Relaxed structures from a DFT study of the reaction GeH2* → GeH* + H* (decomposition of an adsorbed fragment; the group's H moves to a surface Si atom that is two bonds from its site) bridging the two atoms of one dimer (Si and Si) on otherwise clean Si(001)-2×1

They can include metastable forms and reference structures, such as a clean host or a free molecule. Learned potentials proposed many of the starting structures, and made any amorphous part.

A slab (GeH34Si112), relaxed in r2SCAN+rVV10 with the first 64 atoms held:
147
Lattice="15.3748 0 0 0 15.3748 0 0 0 25" pbc="T T F"
H 1.922 0.789 6
H 5.766 0.789 6
H 9.609 0.789 6
H 13.453 0.789 6
H 1.922 3.055 6
H 5.766 3.055 6
H 9.609 3.055 6
H 13.453 3.055 6
H 1.922 4.633 6
H 5.766 4.633 6
H 9.609 4.633 6
H 13.453 4.633 6
H 1.922 6.899 6
H 5.766 6.899 6
H 9.609 6.899 6
H 13.453 6.899 6
H 1.922 8.476 6
H 5.766 8.476 6
H 9.609 8.476 6
H 13.453 8.476 6
H 1.922 10.742 6
H 5.766 10.742 6
H 9.609 10.742 6
H 13.453 10.742 6
H 1.922 12.32 6
H 5.766 12.32 6
H 9.609 12.32 6
H 13.453 12.32 6
H 1.922 14.586 6
H 5.766 14.586 6
H 9.609 14.586 6
H 13.453 14.586 6
Si 1.922 1.922 6.968
Si 5.766 1.922 6.968
Si 9.609 1.922 6.968
Si 13.453 1.922 6.968
Si 1.922 5.766 6.968
Si 5.766 5.766 6.968
Si 9.609 5.766 6.968
Si 13.453 5.766 6.968
Si 1.922 9.609 6.968
Si 5.766 9.609 6.968
Si 9.609 9.609 6.968
Si 13.453 9.609 6.968
Si 1.922 13.453 6.968
Si 5.766 13.453 6.968
Si 9.609 13.453 6.968
Si 13.453 13.453 6.968
Si 0 1.922 8.327
Si 3.844 1.922 8.327
Si 7.687 1.922 8.327
Si 11.531 1.922 8.327
Si 0 5.766 8.327
Si 3.844 5.766 8.327
Si 7.687 5.766 8.327
Si 11.531 5.766 8.327
Si 0 9.609 8.327
Si 3.844 9.609 8.327
Si 7.687 9.609 8.327
Si 11.531 9.609 8.327
Si 0 13.453 8.327
Si 3.844 13.453 8.327
Si 7.687 13.453 8.327
Si 11.531 13.453 8.327
Si 3.865 0 9.686
Si 7.629 -0.001 9.686
Si 11.546 0 9.686
Si 15.315 0.001 9.678
Si 3.901 3.841 9.676
Si 7.673 3.845 9.688
Si 11.584 3.847 9.69
Si 15.355 3.842 9.683
Si 3.863 7.687 9.683
Si 7.64 7.689 9.69
Si 11.548 7.687 9.687
Si 15.315 7.685 9.678
Si 3.904 11.533 9.677
Si 7.668 11.531 9.685
Si 11.584 11.53 9.684
Si 15.359 11.532 9.682
Si 1.893 0.001 10.938
Si 1.95 3.842 10.938
Si 1.893 7.687 10.938
Si 1.953 11.532 10.938
Si 9.631 3.858 10.966
Si 9.592 7.697 10.966
Si 9.631 11.53 10.951
Si 9.584 15.371 10.953
Si 13.43 0.005 11.131
Si 5.785 3.832 11.127
Si 13.479 3.839 11.139
Si 5.743 7.689 11.134
Si 13.432 7.677 11.133
Si 5.785 11.54 11.133
Si 13.478 11.531 11.13
Si 5.741 15.372 11.145
Si 1.921 1.922 12.266
Si 9.605 1.924 12.276
Si 1.919 5.764 12.263
Si 9.631 5.788 12.308
Si 1.924 9.609 12.263
Si 9.607 9.617 12.289
Si 9.575 13.447 12.274
Si 1.924 13.454 12.265
Si 13.454 1.917 12.55
Si 5.741 5.753 12.521
Si 13.454 5.754 12.545
Si 5.754 9.615 12.53
Si 13.47 9.607 12.526
Si 13.471 13.457 12.529
Si 5.765 1.921 12.552
Si 5.773 13.454 12.556
Si 0.107 1.811 13.803
Si 7.791 1.808 13.813
Si 3.736 2.029 13.801
Si 11.426 2.024 13.806
Si 3.731 5.653 13.798
Si 11.44 5.688 13.815
Si 7.751 5.794 13.783
Si 0.105 5.868 13.796
Si 0.109 9.497 13.796
Si 7.779 9.624 13.77
Si 11.45 9.606 13.769
Si 3.737 9.719 13.797
Si 3.74 13.347 13.798
Si 11.44 13.415 13.766
Si 7.802 13.511 13.807
Si 0.111 13.562 13.801
Si 2.852 -0.002 14.535
Si 10.495 0.02 14.54
Si 0.991 3.841 14.535
Si 2.855 7.688 14.53
Si 0.989 11.528 14.531
Si 8.706 3.816 14.552
Si 10.909 7.669 14.948
Si 10.754 11.514 14.943
Si 8.358 7.707 14.985
Si 8.357 11.55 14.992
Si 10.924 3.849 15.233
Si 8.281 15.353 15.247
Si 0.628 -0.001 15.264
Si 3.215 3.842 15.262
Si 0.63 7.683 15.254
Si 3.212 11.532 15.256
H 7.855 11.528 16.395
Ge 9.652 7.741 17.007
H 9.637 6.16 17.053
